Relaxed point defects in In3Sb2Zr5Pt3Ni2 (C2)

Each is one defect in a periodic cell, named by the atoms that it adds and removes. Nearby atoms may have rearranged, and its site needn't be the most stable one. Unless it was free, the lattice is the bulk crystal's, which may come from another functional.

One In vacancy (In11Ni8Pt12Sb8Zr20), relaxed in r2SCAN:
59
Lattice="-7.0009 -6.2933 6.99 7.0009 -6.2933 -6.99 0.0664 25.1731 14.0463" pbc="T T T"
Sb 5.684 -3.191 -4.125
Pt 3.509 -7.928 -3.501
Ni 6.373 1.576 -2.142
In 4.333 0.04 -1.386
Zr 4.287 -3.165 -1.329
Pt 2.105 -4.709 -0.71
Zr 0.017 -3.062 -0.003
In -0.006 -0.048 0.036
Pt 4.927 4.71 0.75
Zr 2.756 -0.055 1.42
Ni 0.676 -1.578 2.156
Zr -1.366 -6.336 2.791
Sb -1.306 -3.178 2.824
Zr -1.4 -0.03 2.804
Zr 5.631 9.412 2.844
Pt -3.488 -7.892 3.512
Pt 3.529 7.817 3.518
Sb 1.307 -0.01 4.169
Zr 1.403 3.15 4.229
Sb 1.368 6.275 4.179
Ni -0.635 1.564 4.882
Zr -2.69 -3.195 5.608
In -2.739 0.029 5.564
In 4.293 9.492 5.612
Zr 4.285 12.598 5.616
Pt -4.882 -4.688 6.303
Pt 2.139 4.725 6.301
Pt 2.103 11.053 6.296
In 0.039 3.075 7.034
Zr 0.054 6.359 7.031
In 0.04 9.349 7.025
Zr -0.021 0.055 7.066
Pt -2.065 4.735 7.751
Zr -4.249 -0.015 8.333
In -4.249 3.175 8.432
Zr 2.79 15.703 8.396
In 2.775 12.625 8.465
Ni -6.377 -1.559 9.146
Ni 0.708 7.879 9.193
Ni 0.699 14.153 9.208
Sb -1.261 6.283 9.848
Zr -1.306 9.432 9.847
Sb -1.273 12.567 9.914
Pt -3.478 7.864 10.504
Zr -5.574 3.128 11.192
Sb 1.372 15.747 11.195
Zr 1.463 18.859 11.23
Zr 1.497 12.62 11.294
Ni -0.565 11.025 11.895
Ni -0.62 17.302 11.877
In -2.66 9.519 12.6
Zr -2.682 12.591 12.675
Zr 0.035 15.809 14.014
In 0.062 18.81 14.004
Pt -2.027 20.459 14.735
Pt -2.034 14.203 14.766
Zr -4.214 15.736 15.398
In -4.213 12.628 15.452
Sb -5.597 15.728 18.197
